Relaxed structures: amorphous La31Hf28Si21Nb20 oxide

A learned potential made each cell by melting and quenching, and DFT then relaxed it at 0 K.

A cell of the glass, with its volume free (Hf10La11Nb7O68Si7), relaxed in r2SCAN+rVV10:
103
Lattice="11.3957 0 0 0 11.3957 0 0 0 11.3957" pbc="T T T"
O 8.6 6.609 0.018
O 8.851 3.132 0.21
O 0.18 6.204 0.203
O 8.336 9.518 0.195
Hf 6.955 10.971 0.356
Nb 10.124 4.633 0.47
O 2.589 7.535 0.636
Hf 7.073 7.925 0.6
O 11.383 3.393 0.685
O 2.3 10.69 0.752
O 6.343 4.472 0.976
Si 1.313 6.746 1.248
O 6.279 1.865 1.264
O 5.166 7.577 1.372
O 3.768 2.87 1.635
O 11.059 0.796 1.735
O 8.297 0.312 1.82
La 1.883 1.513 1.823
O 1.85 5.434 2.058
La 3.798 9.488 2.1
O 5.852 10.719 2.054
O 9.421 5.127 2.156
O 0.52 7.843 2.157
Nb 5.203 3.685 2.279
O 7.678 7.96 2.483
O 4.311 5.188 3.044
Hf 6.678 0.861 3.104
Hf 9.887 0.223 3.188
O 3.185 0.31 3.307
Si 2.725 5.45 3.415
O 9.501 9.715 3.621
O 6.046 2.758 3.706
Si 9.599 5.513 3.709
Si 8.588 8.372 3.701
O 9.737 7.188 3.845
O 11.139 5.172 4.065
O 2.406 6.93 4.095
O 8.362 1.098 4.222
Hf 0.46 7.714 4.208
O 2.318 4.216 4.385
O 3.959 9.336 4.456
O 8.338 5.029 4.576
O 11.084 0.787 4.783
O 5.964 0.105 4.893
O 1 9.353 4.924
Hf 3.955 0.174 5.135
O 7.725 8.417 5.052
O 4.497 6.136 5.459
Nb 3.832 7.905 5.696
O 3.771 2.064 5.788
La 7.886 2.864 5.755
O 10.185 3.338 5.894
Hf 0.523 4.613 5.869
Hf 3.787 4.065 5.986
La 6.789 6.4 6.007
O 0.024 6.849 6.01
La 7.962 10.439 6.235
O 5.864 4.08 6.314
Nb 10.919 1.609 6.492
O 1.163 2.799 6.611
O 2.272 5.302 6.639
O 5.38 8.415 6.622
O 9.141 0.978 6.798
O 9.957 8.965 6.849
O 3.196 10.884 6.84
O 2.725 8.061 7.152
La 1.026 9.725 7.248
O 8.725 6.041 7.427
Nb 10.229 7.266 7.566
O 0.498 0.519 7.721
O 11.182 5.141 7.734
O 6.681 2.123 7.858
O 3.797 3.825 8.019
O 6.249 5.877 8.217
O 6.804 10.804 8.163
La 2.552 1.69 8.397
Hf 5.769 3.936 8.403
O 10.359 2.587 8.706
La 4.537 9.658 8.656
Si 6.356 0.84 8.802
La 2.147 5.912 8.814
O 0.246 7.697 8.799
Si 11.018 4.036 8.936
O 4.772 0.653 9.08
O 9.021 7.823 9.125
Hf 7.939 6.092 9.443
O 2.354 10.41 9.41
O 1.136 3.873 9.472
O 7.485 4.109 9.644
O 3.712 7.664 9.603
O 9.983 4.953 9.899
O 7.25 1.025 10.244
O 5.32 2.984 10.2
O 6.241 6.784 10.511
O 1.418 1.175 10.669
O 11.381 10.427 10.656
Si 1.558 10.915 10.716
La 10.388 1.335 10.836
O 3.68 5.215 10.787
La 10.378 8.303 10.923
O 5.791 9.541 11.007
Nb 4.348 6.831 11.112
Nb 6.866 3.03 11.187

A cell of the glass, with its volume free (Hf9La11Nb7O66Si7), relaxed in r2SCAN+rVV10:
100
Lattice="11.0932 0 0 0 11.0932 0 0 0 11.0932" pbc="T T T"
O 1.998 3.47 0.066
La 8.01 0.129 0.543
La 5.07 3.783 0.532
O 4.95 1.329 0.638
O 1.848 7.893 0.656
Nb 0.706 2.376 0.8
O 3.709 10.118 0.803
Hf 1.351 5.735 0.856
Nb 9.225 7.428 0.909
O 10.785 4.177 0.971
O 3.404 5.799 1.045
O 8.861 9.2 1.28
O 7.643 3.908 1.378
O 5.735 7.74 1.441
O 10.777 6.865 1.617
Hf 3.601 8.023 1.551
O 6.319 10.587 2.221
O 3.7 3.23 2.254
O 8.164 6.701 2.418
La 3.479 0.854 2.453
O 1.22 1.965 2.576
O 5.616 5.101 2.765
O 1.52 5.179 2.771
O 8.241 1.117 2.906
Nb 7.442 4.992 2.929
Si 6.752 0.638 3.281
Hf 3.519 4.881 3.288
O 3.575 6.956 3.348
O 3.65 9.308 3.258
O 5.664 1.822 3.506
La 6.407 8.657 3.666
O 8.279 4.101 4.249
Si 3.231 8.232 4.523
La 0.275 5.667 4.581
O 3.282 1.49 4.693
O 10.91 3.218 4.742
O 6.587 10.996 4.737
Nb 1.334 2.116 4.844
O 1.681 7.658 4.821
O 2.274 4.276 4.887
O 0.465 0.535 4.957
O 7.231 6.583 4.995
O 4.758 4.527 5.141
La 8.99 1.886 5.188
O 4.783 7.894 5.23
O 9.961 7.534 5.276
Hf 5.187 1.378 5.514
O 2.893 9.535 5.634
Hf 5.518 6.171 6.117
O 7.655 9.105 6.106
La 0.481 9.461 6.212
Nb 8.427 7.49 6.307
O 6.838 2.151 6.413
Nb 3.289 4.07 6.543
O 1.865 2.564 6.628
O 9.623 0.24 6.827
O 3.603 6.027 6.774
O 4.787 10.954 6.82
O 4.473 2.619 7.013
Si 3.459 10.02 7.075
O 0.218 4.969 7.195
O 9.347 2.932 7.363
O 6.238 4.772 7.612
O 6.509 7.262 7.586
O 9.768 8.523 7.729
O 2.132 10.747 7.686
O 8.877 6.236 7.808
Si 10.626 3.707 8.014
O 3.974 8.83 8.042
O 1.21 7.81 8.076
Nb 6.449 2.866 8.246
La 6.338 9.636 8.279
O 2.918 4.256 8.396
Hf 9.614 1.058 8.538
Hf 10.852 6.554 8.623
O 0.231 2.351 8.663
O 7.605 1.45 8.913
La 2.616 1.971 8.937
La 3.169 6.566 8.968
Hf 7.286 5.936 9.068
Si 9.829 9.308 9.151
O 10.967 10.471 9.155
O 10.133 4.533 9.333
O 5.067 2.704 9.439
O 8.553 10.254 9.409
O 3.86 0.069 9.588
O 7.484 3.93 9.631
O 1.101 5.956 9.949
La 1.983 9.688 10.026
O 7.049 7.878 10.074
O 10.164 8.062 10.159
O 5.622 5.879 10.387
O 4.289 8.045 10.529
O 6.137 10.374 10.539
O 8.626 5.978 10.819
Si 5.741 7.448 10.935
Si 4.725 11.019 10.94
O 9.789 1.942 11.012
Hf 9.106 3.902 10.994
O 1.428 0.856 11.052

A cell of the glass, with its volume free (Hf10La10Nb6O66Si8), relaxed in r2SCAN+rVV10:
100
Lattice="11.154 0 0 0 11.154 0 0 0 11.154" pbc="T T T"
Si 7.475 2.49 0.249
Si 3.167 10.943 0.346
O 4.628 0.391 0.736
O 1.922 0.806 0.652
O 10.193 6.193 0.72
O 3.828 3.262 1.025
O 9.509 0.586 1.08
O 2.944 9.675 1.348
O 9.794 8.925 1.403
O 7.279 5.251 1.587
O 4.298 7.259 1.63
O 0.856 3.624 1.774
Nb 0.484 5.466 1.755
O 7.513 2.202 1.875
Hf 2.255 2.304 1.935
O 7.249 8.013 1.941
La 5.478 9.549 1.999
La 0.657 10.164 1.985
O 1.859 6.702 2.128
Si 8.547 0.942 2.365
Si 7.098 6.516 2.518
O 7.624 10.786 2.701
La 5.638 3.616 2.908
O 1.107 1.109 3.213
Nb 3.508 6.697 3.238
Hf 8.839 8.837 3.257
O 3.601 2.223 3.419
O 11.082 5.317 3.525
O 5.771 6.227 3.494
O 3.538 4.879 3.617
O 10.065 10.457 3.641
O 9.151 1.632 3.715
O 8.194 6.665 3.74
O 1.969 9.387 4.005
O 4.44 8.363 4.093
O 10.367 7.972 4.344
O 4.182 10.895 4.295
O 5.837 1.704 4.431
O 7.273 9.027 4.515
Si 4.269 1.369 4.63
Hf 10.87 0.971 4.652
Si 3.429 9.512 4.672
O 2.231 6.938 4.786
O 7.07 4.098 5.192
Hf 6.516 7.27 5.245
La 9.454 5.346 5.267
La 7.576 0.071 5.448
Hf 0.754 8.375 5.406
La 1.96 4.622 5.51
O 0.066 3 5.688
O 0.403 10.474 5.772
O 3.527 1.798 5.978
O 5.055 6.147 6.234
O 9.634 1.021 6.311
O 3.292 9.321 6.296
O 7.975 6.71 6.406
O 0.209 6.429 6.52
O 5.928 8.667 6.658
Nb 6.938 3.423 6.921
O 8.855 9.773 6.903
O 6.843 1.646 7.027
Si 4.532 9.038 7.379
O 8.719 3.805 7.465
O 2.97 4.905 7.512
O 0.411 8.704 7.502
Hf 10.444 2.527 7.562
Hf 10.512 10.589 7.568
O 0.699 1.088 7.863
Si 0.277 7.143 8.017
La 2.974 1.031 8.095
O 5.514 3.955 8.112
Nb 4.777 5.866 8.051
O 4.828 10.465 8.054
La 7.873 8.22 8.333
O 0.274 4.12 8.398
O 4.12 7.806 8.359
O 9.557 1.074 8.806
O 1.608 6.74 8.817
O 6.429 6.238 8.861
O 10.134 6.966 8.97
Nb 1.806 4.753 9.274
O 7.381 10.254 9.393
O 4.793 1.626 9.465
O 2.564 3.013 9.536
O 10.03 9.682 9.669
O 3.887 5.371 9.859
O 3.122 10.497 9.958
Hf 5.555 10.919 9.954
Hf 8.875 0.103 10.295
Hf 4.455 3.387 10.299
La 8.15 5.308 10.486
O 8.312 7.615 10.592
O 7.089 1.027 10.826
O 8.818 3.084 10.787
La 3.149 7.805 10.754
Nb 10.158 8.036 10.92
O 5.279 9.164 10.898
O 1.415 5.25 10.998
O 6.317 3.574 11.09
O 0.844 8.397 11.122

A cell of the glass, with its volume free (Hf9La11Nb7O66Si7), relaxed in r2SCAN+rVV10:
100
Lattice="11.1797 0 0 0 11.1797 0 0 0 11.1797" pbc="T T T"
Si 6.251 9.76 0.119
O 3.012 0.428 0.305
O 9.798 8.269 0.335
O 2.512 8.169 0.465
O 7.04 8.364 0.547
O 0.419 10.392 0.596
O 4.884 7.097 0.715
O 0.71 2.07 0.844
O 9.882 4.455 0.895
O 3.708 3.38 1.003
O 6.551 4.922 0.991
O 8.33 0.827 1.247
Nb 10.146 6.217 1.165
O 5.987 10.593 1.457
Nb 6.595 6.62 1.702
La 9.753 10.186 1.952
O 6.113 2.245 2.098
O 0.545 6.125 2.1
O 8.494 6.622 2.117
La 2.296 10.415 2.23
Si 7.541 1.587 2.497
Si 0.827 1.964 2.467
La 2.928 6.924 2.639
Hf 4.168 2.645 2.793
O 2.391 1.663 2.881
O 0.038 0.626 2.995
O 8.627 2.647 3.016
O 4.204 8.959 2.969
O 1.199 8.751 3.23
O 5.667 6.499 3.253
Nb 5.659 10.018 3.292
O 0.308 3.191 3.377
O 7.359 9.017 3.358
O 3.406 4.499 3.5
O 4.652 0.44 3.663
O 7.347 0.465 3.721
O 9.751 10.072 4.498
O 5.087 2.827 4.656
La 9.898 1.899 4.759
La 1.377 4.719 4.819
O 10.759 6.207 5.145
O 2.532 6.953 5.072
Hf 5.986 1.172 5.233
La 5.292 5.079 5.194
Nb 8.113 9.514 5.18
La 0.461 8.36 5.311
O 6.109 10.095 5.276
O 7.625 4.895 5.459
O 7.7 2.175 5.689
O 8.5 7.84 5.826
Hf 9.143 5.941 6.267
O 1.052 3.073 6.526
O 9.667 3.889 6.719
O 3.157 5.01 6.723
O 3.904 9.017 6.729
O 8.164 10.444 6.857
O 5.806 0.819 7.145
O 10.273 1.184 7.068
Nb 7.711 3.43 7.104
O 5.363 6.666 7.093
Hf 3.193 7.273 7.098
O 5.847 3.618 7.249
O 3.502 2.055 7.302
O 1.342 7.933 7.416
Nb 2.531 3.559 7.767
La 5.647 9.752 7.771
O 7.66 5.399 7.923
O 10.101 6.45 8.023
Hf 10.862 2.844 8.174
Si 6.355 6.315 8.347
Hf 9.379 0.074 8.423
O 8.039 2.121 8.429
Hf 5.124 2.157 8.554
O 1.054 4.511 8.681
O 6.951 7.785 8.821
O 9.346 9.13 8.891
O 0.032 10.618 8.909
O 1.393 2.163 9.182
O 3.395 7.492 9.232
O 4.76 0.394 9.418
O 3.721 3.584 9.372
O 9.786 4.096 9.433
Si 9.966 5.706 9.428
O 2.394 10.321 9.494
O 5.571 5.695 9.578
La 0.863 8.484 9.619
O 10.104 1.464 9.831
Nb 8.386 8.272 10.139
O 6.125 2.907 10.214
O 7.352 10.191 10.16
O 8.687 6.314 10.309
Si 3.704 10.761 10.305
Hf 0.916 0.566 10.35
O 11.17 6.176 10.485
O 4.759 9.496 10.654
Si 3.589 7.23 10.83
Hf 4.942 4.363 10.931
La 8.38 2.841 11.007
La 1.458 4.101 10.982
O 3.118 5.673 11.112

A cell of the glass, with its volume free (Hf10La11Nb7O68Si7), relaxed in r2SCAN+rVV10:
103
Lattice="11.2232 0 0 0 11.2232 0 0 0 11.2232" pbc="T T T"
O 7.149 0.824 0.039
O 2.856 2.32 0.216
O 9.7 4.618 0.163
O 9.529 10.987 0.287
Si 5.931 8.901 0.399
O 0.574 1.17 0.681
O 8.803 7.058 0.732
O 3.109 7.378 0.658
O 7.389 9.589 0.849
Nb 8.027 5.381 0.877
La 4.917 1.085 1.173
O 0.162 9.163 1.228
Si 1.756 1.986 1.452
O 5.598 7.996 1.677
Hf 2.224 8.887 1.73
La 4.572 5.627 1.86
La 11.155 5.303 1.99
O 1.205 3.315 2.203
O 6.798 5.776 2.342
La 9.28 9.097 2.354
O 2.75 1.196 2.46
O 4.035 10.003 2.518
O 4.976 3.268 2.578
O 8.95 4.648 2.635
O 1.179 7.222 2.685
O 1.621 10.215 3.242
O 3.482 7.668 3.387
O 5.542 0.927 3.481
O 9.159 7.229 3.648
Hf 5.305 8.632 3.603
O 7.154 9.439 3.789
O 8.344 0.763 3.95
Hf 7.902 5.692 4.024
O 3.344 5.123 4.083
Hf 3.386 11.162 4.08
O 0.033 1.052 4.272
Nb 5.239 2.752 4.336
O 0.686 5.3 4.325
Nb 2.069 6.662 4.293
O 10.469 9.793 4.382
Si 0.574 10.705 4.379
O 5.914 6.837 4.554
O 6.429 4.272 4.765
O 3.538 1.855 4.872
La 1.635 3.28 4.879
Hf 6.781 11.091 4.909
O 4.875 10.089 5.013
Nb 9.559 0.981 5.363
O 1.772 10.889 5.498
O 1.213 7.805 5.557
Nb 4.909 5.619 5.734
O 6.081 1.623 5.805
La 10.03 7.753 5.828
O 9.369 2.671 5.904
O 8.687 5.842 5.872
O 4.364 3.74 6.058
O 3.404 6.716 6.147
O 8.211 11.149 6.389
O 10.714 11.088 6.707
O 1.12 2.284 7.08
O 3.455 0.344 7.221
O 1.585 4.859 7.246
Hf 4.658 1.907 7.271
O 5.82 5.767 7.275
La 8.246 4.275 7.433
Hf 1.88 7.333 7.503
Hf 1.43 0.151 7.557
O 5.768 8.659 7.635
O 8.74 8.78 7.557
O 11.211 7.062 7.819
Si 0.801 3.662 7.978
O 1.968 9.345 7.96
O 6.2 3.135 8.074
O 10.45 3.912 8.323
Hf 9.477 10.632 8.309
O 5.625 0.699 8.644
Nb 7.204 8.203 8.615
O 3.649 2.919 8.81
O 7.968 6.481 8.844
O 8.575 1.076 9.029
La 4.096 9.976 9.025
O 11.14 0.421 9.123
O 2.912 6.868 9.232
O 2.376 0.698 9.45
La 5.056 4.862 9.413
O 1.229 3.176 9.549
Nb 6.807 1.991 9.599
O 10.518 9.275 9.623
O 7.833 9.917 9.606
Si 2.571 2.258 9.821
O 8.018 3.453 9.794
La 10.227 6.967 9.859
La 10.117 2.45 10.315
O 6.057 8.031 10.254
O 5.532 2.707 10.754
Si 2.502 6.378 10.75
Hf 0.372 10.493 10.905
O 0.913 6.181 10.986
Si 8.024 10.709 11.041
O 3.382 5.039 11.055
O 6.391 5.299 11.201
O 2.256 9.877 11.195
O 5.039 10.182 11.21

A cell of the glass, with its volume free (Hf10La11Nb7O68Si7), relaxed in r2SCAN+rVV10:
103
Lattice="11.2791 0 0 0 11.2791 0 0 0 11.2791" pbc="T T T"
O 3.007 10.221 0.016
Si 8.431 11.052 0.286
Si 0.342 5.487 0.429
O 1.785 6.209 0.415
Hf 5.072 2.879 0.531
Hf 3.824 5.946 0.66
O 0.899 0.766 0.804
O 4.807 0.973 0.887
O 9.905 3.087 0.851
O 8.04 5.272 1.175
O 8.831 1.003 1.277
O 7.744 10.004 1.312
Hf 2.983 0.521 1.39
Nb 8.056 3.49 1.442
O 5.005 9.098 1.371
O 3.472 4.09 1.475
O 10.053 8.468 1.459
La 7.424 7.66 1.729
Nb 10.822 1.668 1.752
O 11.045 5.291 1.928
O 5.24 6.364 1.942
O 6.195 3.023 2.226
O 0.612 2.63 2.905
O 2.912 10.463 2.927
O 10.599 0.111 2.953
O 3.142 1.799 3.016
Hf 2.491 3.74 3.236
La 7.845 0.124 3.348
O 8.663 3.002 3.269
Hf 10.649 9.337 3.278
Hf 4.671 9.462 3.28
Si 0.084 5.889 3.395
O 0.187 7.501 3.457
O 1.612 5.474 3.738
O 6.282 8.193 3.778
O 8.864 9.078 3.929
O 5.623 11.13 3.885
Hf 5.215 6.215 4.002
O 3.756 7.759 4
O 4.212 4.45 4.093
O 7.272 5.692 4.19
O 10.304 5.372 4.505
La 5.162 2.232 4.634
La 1.545 0.67 4.695
O 0.682 9.791 4.735
Hf 8.402 4.104 4.961
O 2.126 2.999 5.167
O 8.731 0.43 5.325
La 1.851 7.871 5.315
La 7.894 7.599 5.558
O 7.013 2.971 5.679
O 5.352 6.504 5.974
O 3.715 0.846 6.072
O 9.979 3.478 6.195
O 10.544 7.418 6.242
Si 9.638 0.044 6.546
O 11.135 0.726 6.547
O 1.509 5.807 6.515
Nb 10.739 5.33 6.706
O 8.75 5.606 6.719
Hf 2.424 3.979 6.815
O 9.583 9.71 6.782
O 4.431 3.905 6.98
O 3.474 8.128 7.11
Si 4.937 7.444 7.224
O 6.306 8.339 7.335
Si 10.532 8.521 7.448
O 0.597 3.776 7.707
O 0.777 8.918 7.785
O 5.878 0.372 7.904
O 9.059 0.737 7.928
Nb 4.078 0.922 7.91
Hf 10.474 2.344 7.867
O 2.568 2.284 8.06
O 10.874 5.959 8.41
O 4.677 6.448 8.514
O 6.74 4.54 8.568
O 3.086 10.881 8.612
Nb 4.936 4.505 8.725
O 9.577 8.191 8.737
La 7.259 2.105 8.887
La 7.252 9.715 8.944
O 9.247 3.397 8.966
O 2.715 4.673 9.033
La 2.071 7.103 8.988
O 4.906 2.547 9.282
O 0.395 1.72 9.428
La 8.693 5.643 9.373
Nb 1.765 3.049 9.776
La 1.107 10.728 9.788
O 5.382 9.502 10.052
O 7.499 0.284 10.372
O 0.589 8.561 10.393
O 4.888 4.803 10.728
O 8.167 7.775 10.72
O 3.688 7.689 10.831
O 9.727 10.333 10.779
O 0.641 4.116 10.874
O 10.465 6.339 10.949
Nb 10.058 8.33 10.894
O 2.818 2.186 10.988
O 7.027 3.006 11.132
Si 4.294 9.185 11.163
